Relaxed structures from a DFT study of MoO2Cl2 adsorbed on Mo(110) precovered with 7.1 CH3 per nm²

They can include metastable forms and reference structures, such as a clean host or a free molecule. Learned potentials proposed many of the starting structures, and made any amorphous part.

A slab (C8Cl2H24Mo65O2), relaxed in rev-vdW-DF2 with the first 32 atoms held:
101
Lattice="10.9074 0 0 -3.6358 10.2836 0 0 0 27.5" pbc="T T F"
Mo 0 0 6
Mo 2.727 0 6
Mo 5.454 0 6
Mo 8.181 0 6
Mo -0.909 2.571 6
Mo 1.818 2.571 6
Mo 4.545 2.571 6
Mo 7.272 2.571 6
Mo -1.818 5.142 6
Mo 0.909 5.142 6
Mo 3.636 5.142 6
Mo 6.363 5.142 6
Mo -2.727 7.713 6
Mo 0 7.713 6
Mo 2.727 7.713 6
Mo 5.454 7.713 6
Mo 0.909 1.285 8.226
Mo 3.636 1.285 8.226
Mo 6.363 1.285 8.226
Mo 9.089 1.285 8.226
Mo 0 3.856 8.226
Mo 2.727 3.856 8.226
Mo 5.454 3.856 8.226
Mo 8.181 3.856 8.226
Mo -0.909 6.427 8.226
Mo 1.818 6.427 8.226
Mo 4.545 6.427 8.226
Mo 7.272 6.427 8.226
Mo -1.818 8.998 8.226
Mo 0.909 8.998 8.226
Mo 3.636 8.998 8.226
Mo 6.363 8.998 8.226
Mo 8.17 0.019 10.445
Mo 7.266 2.584 10.432
Mo 9.971 2.59 10.434
Mo 0.003 7.711 10.434
Mo 2.737 7.724 10.427
Mo 7.246 10.241 10.436
Mo 5.461 0.024 10.462
Mo 1.813 2.571 10.472
Mo 4.524 2.573 10.457
Mo 0.911 5.135 10.468
Mo 6.387 5.135 10.464
Mo -1.802 5.166 10.508
Mo 3.66 5.157 10.452
Mo -2.698 7.702 10.486
Mo 5.465 7.71 10.534
Mo -0.925 10.263 10.452
Mo 0.876 1.257 12.481
Mo 1.888 6.44 12.541
Mo 0.91 8.961 12.509
Mo 6.261 1.262 12.618
Mo 9.001 1.274 12.587
Mo 5.494 3.884 12.57
Mo 8.153 3.761 12.74
Mo -0.021 3.893 12.748
Mo 2.757 3.876 12.748
Mo 4.539 6.429 12.674
Mo 7.285 6.46 12.744
Mo 3.681 8.944 12.718
Mo -1.733 9.02 12.681
Mo 6.355 8.951 12.692
Mo 3.663 1.347 12.797
Mo -0.826 6.38 12.754
O 2.026 0.424 13.971
O -0.126 2.154 14.069
C 5.784 5.379 14.348
C 3.137 7.33 14.395
C -0.357 8.354 14.435
C 5.091 10.085 14.421
H 8.644 0.899 14.648
Mo 1.756 2.332 14.643
H 5.621 4.297 14.632
H 2.157 6.812 14.615
C 7.317 7.984 14.616
H 2.87 8.397 14.647
H 0.7 8.751 14.564
H 6.108 1.012 14.722
C 5.003 1.261 14.67
C -0.346 5.235 14.706
H 6.832 5.536 14.693
H 8.021 7.138 14.808
H -0.311 7.37 14.915
C 8.088 3.379 14.955
H -0.385 4.16 14.976
H -3.031 8.845 15.019
H 4.214 9.684 14.963
H 5.96 9.773 15.021
H 5.178 5.917 15.091
H -0.927 8.996 15.124
H -1.257 5.609 15.203
H 0.539 5.627 15.227
H 3.77 7.008 15.234
H 4.552 0.443 15.254
H 4.895 2.184 15.26
H 8.953 2.808 15.324
H 7.183 2.854 15.296
Cl 2.919 4.288 15.278
H 6.448 7.816 15.272
H 8.12 4.342 15.492
Cl 2.094 1.542 16.846

A slab (C8Cl2H24Mo65O2), relaxed in rev-vdW-DF2 with the first 32 atoms held:
101
Lattice="10.9074 0 0 -3.6358 10.2836 0 0 0 27.5" pbc="T T F"
Mo 0 0 6
Mo 2.727 0 6
Mo 5.454 0 6
Mo 8.181 0 6
Mo -0.909 2.571 6
Mo 1.818 2.571 6
Mo 4.545 2.571 6
Mo 7.272 2.571 6
Mo -1.818 5.142 6
Mo 0.909 5.142 6
Mo 3.636 5.142 6
Mo 6.363 5.142 6
Mo -2.727 7.713 6
Mo 0 7.713 6
Mo 2.727 7.713 6
Mo 5.454 7.713 6
Mo 0.909 1.285 8.226
Mo 3.636 1.285 8.226
Mo 6.363 1.285 8.226
Mo 9.089 1.285 8.226
Mo 0 3.856 8.226
Mo 2.727 3.856 8.226
Mo 5.454 3.856 8.226
Mo 8.181 3.856 8.226
Mo -0.909 6.427 8.226
Mo 1.818 6.427 8.226
Mo 4.545 6.427 8.226
Mo 7.272 6.427 8.226
Mo -1.818 8.998 8.226
Mo 0.909 8.998 8.226
Mo 3.636 8.998 8.226
Mo 6.363 8.998 8.226
Mo 4.534 2.534 10.407
Mo 7.288 2.576 10.438
Mo -1.806 5.141 10.428
Mo 6.352 5.115 10.417
Mo -2.72 7.712 10.449
Mo 2.699 0.024 10.453
Mo 5.456 -0.001 10.464
Mo 1.82 2.548 10.477
Mo 9.993 2.569 10.476
Mo 0.911 5.145 10.47
Mo 3.634 5.136 10.466
Mo -0.008 7.72 10.478
Mo 2.718 7.701 10.477
Mo 5.423 7.733 10.495
Mo -3.621 10.266 10.495
Mo 4.565 10.278 10.462
Mo 7.292 6.392 12.445
Mo 0.89 8.985 12.524
Mo 6.305 1.289 12.572
Mo 9.124 1.332 12.591
Mo 0.045 3.876 12.559
Mo 2.89 3.899 12.591
Mo 5.516 3.876 12.633
Mo 0.938 1.336 12.706
Mo 8.175 3.751 12.741
Mo 4.61 6.442 12.674
Mo 1.899 6.468 12.71
Mo 3.663 9.066 12.744
Mo 3.696 1.29 12.753
Mo -0.812 6.406 12.799
Mo -1.855 9.004 12.781
Mo 6.321 8.987 12.806
O 8.448 5.483 13.895
O 6.2 7.216 13.974
C 2.08 0.406 14.408
C 1.989 8.316 14.358
C 0.809 2.982 14.526
C 2.96 5.411 14.451
C 5.112 1.19 14.618
C 8.665 2.505 14.622
H 3.24 4.327 14.602
Mo 8.219 7.364 14.626
H 1.019 8.81 14.644
H 6.235 1.274 14.679
H 0.318 3.979 14.714
C 4.902 9.389 14.66
H -1.32 9.599 14.668
H 2.977 0.933 14.808
H 9.352 1.63 14.752
C 5.872 4.29 14.819
H 2.773 8.926 14.844
H 5.998 9.631 14.814
H 3.819 5.928 14.929
H 1.959 7.391 14.944
H 1.804 3.061 14.985
H 1.294 0.627 15.145
H 0.227 2.288 15.146
H 5.928 5.354 15.086
H 2.102 5.545 15.136
H 4.413 10.258 15.125
H 4.905 0.288 15.206
H 4.771 2.058 15.197
H 7.756 2.257 15.183
H 9.183 3.307 15.169
H 6.763 3.825 15.252
H 4.764 8.5 15.296
H 5.01 3.865 15.356
Cl -0.493 6.694 15.413
Cl 7.752 8.635 16.532

A slab (C8Cl2H24Mo65O2), relaxed in rev-vdW-DF2 with the first 32 atoms held:
101
Lattice="10.9074 0 0 -3.6358 10.2836 0 0 0 27.5" pbc="T T F"
Mo 0 0 6
Mo 2.727 0 6
Mo 5.454 0 6
Mo 8.181 0 6
Mo -0.909 2.571 6
Mo 1.818 2.571 6
Mo 4.545 2.571 6
Mo 7.272 2.571 6
Mo -1.818 5.142 6
Mo 0.909 5.142 6
Mo 3.636 5.142 6
Mo 6.363 5.142 6
Mo -2.727 7.713 6
Mo 0 7.713 6
Mo 2.727 7.713 6
Mo 5.454 7.713 6
Mo 0.909 1.285 8.226
Mo 3.636 1.285 8.226
Mo 6.363 1.285 8.226
Mo 9.089 1.285 8.226
Mo 0 3.856 8.226
Mo 2.727 3.856 8.226
Mo 5.454 3.856 8.226
Mo 8.181 3.856 8.226
Mo -0.909 6.427 8.226
Mo 1.818 6.427 8.226
Mo 4.545 6.427 8.226
Mo 7.272 6.427 8.226
Mo -1.818 8.998 8.226
Mo 0.909 8.998 8.226
Mo 3.636 8.998 8.226
Mo 6.363 8.998 8.226
Mo 8.172 0.015 10.449
Mo 7.275 2.575 10.438
Mo 9.973 2.598 10.425
Mo 3.655 5.147 10.429
Mo 2.732 7.729 10.43
Mo 7.236 10.255 10.417
Mo 5.448 0.004 10.505
Mo 1.815 2.574 10.466
Mo 4.53 2.56 10.455
Mo 0.911 5.142 10.477
Mo 6.398 5.121 10.454
Mo -1.801 5.164 10.5
Mo -2.704 7.697 10.488
Mo 0.013 7.723 10.478
Mo 5.477 7.712 10.496
Mo -0.909 10.257 10.466
Mo 0.868 1.248 12.474
Mo 4.572 6.395 12.539
Mo 6.277 1.284 12.627
Mo 9.056 1.278 12.618
Mo 5.503 3.861 12.571
Mo 1.904 6.438 12.555
Mo -1.78 9.017 12.623
Mo 8.141 3.793 12.739
Mo -0.033 3.898 12.746
Mo 2.748 3.891 12.723
Mo 7.297 6.469 12.744
Mo 0.995 8.915 12.702
Mo 3.673 8.958 12.667
Mo 6.315 8.958 12.713
Mo 3.678 1.33 12.798
Mo -0.875 6.381 12.761
O 2.039 0.428 13.946
O -0.168 2.154 14.039
C 5.642 5.423 14.303
C 2.336 7.982 14.434
C -0.608 8.318 14.439
C 5.067 10.123 14.453
H 8.551 0.947 14.619
Mo 1.744 2.351 14.61
H 5.389 4.379 14.643
H 3.435 8.023 14.644
C 7.127 7.955 14.648
H 6.123 1.07 14.743
C 5.017 1.308 14.684
C -0.372 5.231 14.702
H 2.118 6.897 14.66
H 0.176 9.082 14.672
H 4.832 6.052 14.758
H 7.867 7.137 14.839
H 6.55 5.65 14.88
H -0.268 7.393 14.914
C 7.987 3.5 14.957
H -0.411 4.163 14.993
H 4.179 9.718 14.968
H -1.422 8.702 15.07
H 7.638 8.838 15.061
H 5.919 9.895 15.112
H 4.899 2.246 15.247
Cl 2.808 4.388 15.24
H -1.289 5.619 15.175
H 0.507 5.637 15.223
H 4.575 0.51 15.303
H 8.85 2.922 15.324
H 7.083 2.981 15.305
H 6.247 7.752 15.278
H 1.879 8.515 15.282
H 8.026 4.469 15.483
Cl 2.136 1.597 16.814

A slab (C8Cl2H24Mo65O2), relaxed in rev-vdW-DF2 with the first 32 atoms held:
101
Lattice="10.9074 0 0 -3.6358 10.2836 0 0 0 27.5" pbc="T T F"
Mo 0 0 6
Mo 2.727 0 6
Mo 5.454 0 6
Mo 8.181 0 6
Mo -0.909 2.571 6
Mo 1.818 2.571 6
Mo 4.545 2.571 6
Mo 7.272 2.571 6
Mo -1.818 5.142 6
Mo 0.909 5.142 6
Mo 3.636 5.142 6
Mo 6.363 5.142 6
Mo -2.727 7.713 6
Mo 0 7.713 6
Mo 2.727 7.713 6
Mo 5.454 7.713 6
Mo 0.909 1.285 8.226
Mo 3.636 1.285 8.226
Mo 6.363 1.285 8.226
Mo 9.089 1.285 8.226
Mo 0 3.856 8.226
Mo 2.727 3.856 8.226
Mo 5.454 3.856 8.226
Mo 8.181 3.856 8.226
Mo -0.909 6.427 8.226
Mo 1.818 6.427 8.226
Mo 4.545 6.427 8.226
Mo 7.272 6.427 8.226
Mo -1.818 8.998 8.226
Mo 0.909 8.998 8.226
Mo 3.636 8.998 8.226
Mo 6.363 8.998 8.226
Mo 1.825 2.589 10.446
Mo 9.974 2.593 10.425
Mo 0.898 5.139 10.449
Mo 3.648 5.145 10.437
Mo 2.739 7.707 10.438
Mo 5.453 7.734 10.415
Mo 2.753 0.005 10.459
Mo 8.189 0.016 10.471
Mo 10.902 0.002 10.471
Mo 4.579 2.548 10.477
Mo 7.28 2.558 10.495
Mo -1.794 5.119 10.478
Mo 6.331 5.115 10.453
Mo -2.713 7.711 10.466
Mo -0.004 7.714 10.492
Mo 1.812 10.261 10.473
Mo 0.879 1.275 12.493
Mo 7.26 6.428 12.468
Mo 1.9 6.455 12.523
Mo 3.63 8.928 12.519
Mo 2.76 3.811 12.563
Mo 8.271 3.839 12.619
Mo 3.617 1.214 12.653
Mo 6.321 1.342 12.732
Mo 0.14 3.845 12.748
Mo 5.41 3.83 12.737
Mo 0.964 8.936 12.706
Mo 9.129 1.239 12.757
Mo 4.677 6.313 12.801
Mo -0.818 6.425 12.829
Mo -1.834 8.961 12.768
Mo 6.323 9.052 12.773
O 8.421 5.544 13.902
O 6.209 7.376 14.005
C 1.941 0.599 14.32
C 2.32 7.93 14.331
C 9.455 3.088 14.422
C 4.844 0.365 14.453
H 2.373 6.816 14.538
C 6.324 2.833 14.627
H 2.681 3.752 14.645
C 1.558 3.853 14.604
Mo 8.239 7.434 14.637
H 3.358 8.32 14.578
H 5.911 0.259 14.748
H 0.957 1.004 14.669
H -0.598 3.766 14.694
C 5.616 10.221 14.726
H 2.683 1.254 14.812
H 7.027 1.997 14.834
C 4.788 5.217 14.776
H 0.714 9.732 14.844
H -1.613 9.894 14.84
H 9.73 2.123 14.872
H 8.316 0.44 15.031
H 6.868 3.716 14.986
H 4.081 6.034 15.041
H 5.43 9.173 15.019
H 4.451 1.163 15.099
H 8.678 3.509 15.075
H 1.242 3.002 15.226
H 4.333 4.326 15.218
H 1.341 4.779 15.158
H 1.716 8.252 15.192
H 5.467 2.692 15.3
H 5.728 5.441 15.299
H 10.063 0.273 15.388
Cl -0.461 6.749 15.402
Cl -3.012 8.637 16.61

A slab (C8Cl2H24Mo65O2), relaxed in rev-vdW-DF2 with the first 32 atoms held:
101
Lattice="10.9074 0 0 -3.6358 10.2836 0 0 0 27.5" pbc="T T F"
Mo 0 0 6
Mo 2.727 0 6
Mo 5.454 0 6
Mo 8.181 0 6
Mo -0.909 2.571 6
Mo 1.818 2.571 6
Mo 4.545 2.571 6
Mo 7.272 2.571 6
Mo -1.818 5.142 6
Mo 0.909 5.142 6
Mo 3.636 5.142 6
Mo 6.363 5.142 6
Mo -2.727 7.713 6
Mo 0 7.713 6
Mo 2.727 7.713 6
Mo 5.454 7.713 6
Mo 0.909 1.285 8.226
Mo 3.636 1.285 8.226
Mo 6.363 1.285 8.226
Mo 9.089 1.285 8.226
Mo 0 3.856 8.226
Mo 2.727 3.856 8.226
Mo 5.454 3.856 8.226
Mo 8.181 3.856 8.226
Mo -0.909 6.427 8.226
Mo 1.818 6.427 8.226
Mo 4.545 6.427 8.226
Mo 7.272 6.427 8.226
Mo -1.818 8.998 8.226
Mo 0.909 8.998 8.226
Mo 3.636 8.998 8.226
Mo 6.363 8.998 8.226
Mo 5.504 0.011 10.432
Mo -0.906 2.582 10.449
Mo 3.651 5.131 10.443
Mo 6.36 5.118 10.45
Mo 9.086 5.121 10.44
Mo -0.011 7.703 10.411
Mo 4.561 10.271 10.43
Mo 10.892 0.032 10.484
Mo 1.802 2.588 10.467
Mo 4.541 2.57 10.469
Mo 7.262 2.563 10.497
Mo 0.885 5.128 10.486
Mo -2.721 7.699 10.477
Mo 2.726 7.728 10.45
Mo 5.462 7.744 10.466
Mo -0.934 10.276 10.451
Mo 8.167 3.829 12.541
Mo 4.513 6.338 12.546
Mo 6.378 1.222 12.597
Mo 0.877 1.254 12.638
Mo 3.68 1.318 12.56
Mo 2.642 3.838 12.635
Mo 7.301 6.489 12.627
Mo 0.865 8.978 12.578
Mo 6.32 8.953 12.609
Mo 9.094 1.255 12.739
Mo -0.908 6.424 12.695
Mo 1.916 6.388 12.659
Mo -1.796 9.101 12.664
Mo 0.02 3.947 12.773
Mo 3.564 9.005 12.781
Mo 5.485 3.917 12.902
O -0.437 8.083 13.932
C 5.058 1.892 14.346
C 1.468 0.225 14.591
C 1.456 3.451 14.61
H 8.189 3.67 14.612
C 7.152 4.101 14.585
C 4.49 5.178 14.61
H 4.197 6.275 14.572
C 6.931 7.667 14.567
H 4.165 1.307 14.695
H 2.475 2.998 14.7
C -0.809 5.282 14.658
O 1.799 6.544 14.678
H 4.934 2.884 14.827
Mo 1.684 8.336 14.813
H 6.614 8.729 14.758
H 5.895 1.389 14.887
H -1.772 5.745 14.931
H -2.042 9.46 14.925
C 9.066 1.348 14.966
H -0.924 4.232 14.984
H 0.518 0.535 15.058
H 2.292 0.755 15.089
H 0.83 2.679 15.081
H 3.581 4.748 15.051
H 7.215 5.092 15.055
H 6.204 7.078 15.143
H 7.913 7.609 15.068
H 1.436 4.345 15.246
H 6.663 3.437 15.309
H -0.019 5.732 15.265
Cl 3.932 8.787 15.299
H 9.454 0.411 15.395
H 8.042 1.443 15.359
H 9.659 2.172 15.395
H 5.256 5.186 15.398
Cl 0.774 9.645 16.516

A slab (C8Cl2H24Mo65O2, net moment 0.4 μB), relaxed in rev-vdW-DF2 with the first 32 atoms held:
101
Lattice="10.9074 0 0 -3.6358 10.2836 0 0 0 27.5" pbc="T T F"
Mo 0 0 6
Mo 2.727 0 6
Mo 5.454 0 6
Mo 8.181 0 6
Mo -0.909 2.571 6
Mo 1.818 2.571 6
Mo 4.545 2.571 6
Mo 7.272 2.571 6
Mo -1.818 5.142 6
Mo 0.909 5.142 6
Mo 3.636 5.142 6
Mo 6.363 5.142 6
Mo -2.727 7.713 6
Mo 0 7.713 6
Mo 2.727 7.713 6
Mo 5.454 7.713 6
Mo 0.909 1.285 8.226
Mo 3.636 1.285 8.226
Mo 6.363 1.285 8.226
Mo 9.089 1.285 8.226
Mo 0 3.856 8.226
Mo 2.727 3.856 8.226
Mo 5.454 3.856 8.226
Mo 8.181 3.856 8.226
Mo -0.909 6.427 8.226
Mo 1.818 6.427 8.226
Mo 4.545 6.427 8.226
Mo 7.272 6.427 8.226
Mo -1.818 8.998 8.226
Mo 0.909 8.998 8.226
Mo 3.636 8.998 8.226
Mo 6.363 8.998 8.226
Mo 2.716 0.018 10.443
Mo 8.188 0.003 10.445
Mo -0.903 2.576 10.449
Mo 7.261 10.274 10.445
Mo 5.439 0.016 10.483
Mo 1.832 2.54 10.456
Mo 4.553 2.578 10.478
Mo 7.257 2.565 10.459
Mo -1.814 5.13 10.456
Mo 0.898 5.149 10.482
Mo 3.62 5.146 10.491
Mo 6.371 5.147 10.454
Mo -2.691 7.71 10.451
Mo 0.014 7.703 10.491
Mo 2.71 7.733 10.454
Mo 5.443 7.716 10.46
Mo 9.061 1.244 12.61
Mo 0.933 1.301 12.613
Mo 6.366 1.331 12.587
Mo -0.006 3.827 12.581
Mo 2.712 3.936 12.62
Mo 8.225 3.859 12.62
Mo 4.56 6.443 12.597
Mo 7.194 6.396 12.6
Mo -1.863 8.927 12.609
Mo 6.364 8.982 12.577
Mo 0.899 9.06 12.562
Mo 5.498 3.843 12.701
Mo -0.959 6.439 12.748
Mo 3.621 8.988 12.686
Mo 3.56 1.306 12.786
Mo 1.85 6.408 12.792
C 5.319 2.04 14.429
C -1.185 4.477 14.381
C 5.749 5.833 14.435
C 1.955 8.329 14.412
C 5.354 9.898 14.368
C 2.134 1.328 14.65
C -1.502 7.705 14.637
H 9.149 0.692 14.688
H 1 1.253 14.719
H 2.783 4.083 14.726
H 8.716 4.074 14.716
C 2.347 5.126 14.666
H 6.755 6.239 14.742
H -1.867 8.775 14.717
H 4.405 1.533 14.825
H 1.137 9.011 14.777
H 6.167 1.437 14.85
H -0.457 3.784 14.873
H -1.092 5.443 14.912
H 1.715 7.339 14.861
H 6.212 9.364 14.856
H 4.456 9.597 14.939
H 5.358 2.995 14.991
H 5.694 4.854 14.951
H 5.027 6.502 14.958
H 2.857 8.669 14.959
H 2.475 0.45 15.223
H 1.412 5.062 15.247
H -2.28 7.161 15.198
H -0.58 7.698 15.241
H 2.339 2.225 15.254
H 3.079 5.702 15.251
O 9.782 2.003 16.584
O 7.277 0.748 16.89
Cl 7.272 4.01 17.257
Mo 8.317 1.977 17.468
Cl 8.722 1.724 19.692

A slab (C8H24Mo64), relaxed in rev-vdW-DF2 with the first 32 atoms held:
96
Lattice="10.9074 0 0 -3.6358 10.2836 0 0 0 27.5" pbc="T T F"
Mo 0 0 6
Mo 2.727 0 6
Mo 5.454 0 6
Mo 8.181 0 6
Mo -0.909 2.571 6
Mo 1.818 2.571 6
Mo 4.545 2.571 6
Mo 7.272 2.571 6
Mo -1.818 5.142 6
Mo 0.909 5.142 6
Mo 3.636 5.142 6
Mo 6.363 5.142 6
Mo -2.727 7.713 6
Mo 0 7.713 6
Mo 2.727 7.713 6
Mo 5.454 7.713 6
Mo 0.909 1.285 8.226
Mo 3.636 1.285 8.226
Mo 6.363 1.285 8.226
Mo 9.089 1.285 8.226
Mo 0 3.856 8.226
Mo 2.727 3.856 8.226
Mo 5.454 3.856 8.226
Mo 8.181 3.856 8.226
Mo -0.909 6.427 8.226
Mo 1.818 6.427 8.226
Mo 4.545 6.427 8.226
Mo 7.272 6.427 8.226
Mo -1.818 8.998 8.226
Mo 0.909 8.998 8.226
Mo 3.636 8.998 8.226
Mo 6.363 8.998 8.226
Mo 5.453 0.003 10.444
Mo 1.805 2.581 10.44
Mo 4.536 2.56 10.429
Mo 9.083 5.145 10.442
Mo -2.721 7.709 10.425
Mo 5.466 7.71 10.447
Mo -3.616 10.276 10.44
Mo 4.549 10.275 10.447
Mo 2.712 0.008 10.494
Mo -0.894 2.566 10.501
Mo 7.295 2.58 10.461
Mo 3.636 5.141 10.454
Mo 6.371 5.142 10.466
Mo 0.906 5.16 10.478
Mo -0.003 7.719 10.481
Mo 2.72 7.71 10.507
Mo 6.324 1.22 12.588
Mo 3.636 1.343 12.588
Mo 9.083 1.252 12.591
Mo -0.021 3.846 12.608
Mo 2.833 3.89 12.564
Mo 5.542 3.884 12.574
Mo 7.31 6.334 12.607
Mo -0.909 6.447 12.629
Mo 6.338 8.933 12.586
Mo 3.624 9.003 12.62
Mo -1.891 9.055 12.613
Mo 1.796 6.436 12.725
Mo 4.461 6.492 12.702
Mo 0.947 8.974 12.699
Mo 0.934 1.298 12.812
Mo 8.187 3.777 12.775
C 4.828 0.683 14.424
C 6.903 4.792 14.412
C 3.077 5.364 14.422
C 0.416 7.255 14.442
C 4.892 8.328 14.409
C 8.454 2.259 14.604
C 0.667 2.75 14.615
H 3.108 4.246 14.622
H 6.835 5.917 14.606
H 0.271 3.813 14.699
H 5.867 4.397 14.66
H -0.633 6.846 14.653
H 0.29 8.333 14.724
H 5.857 8.835 14.707
H -1.986 9.109 14.729
C -2.254 10.21 14.662
H 5.806 1.123 14.751
H 9.008 1.287 14.752
H 4.101 5.661 14.761
H 4.062 1.36 14.881
H 4.084 8.96 14.867
H 4.899 7.388 14.989
H 1.134 10.009 14.974
H 7.485 2.122 15.107
H 1.66 2.803 15.084
H 9.046 2.978 15.191
H 2.414 5.749 15.211
H -3.203 10.261 15.22
H 2.159 0.427 15.259
H 0.01 2.18 15.286
H 7.512 4.445 15.261
H 0.999 6.837 15.277
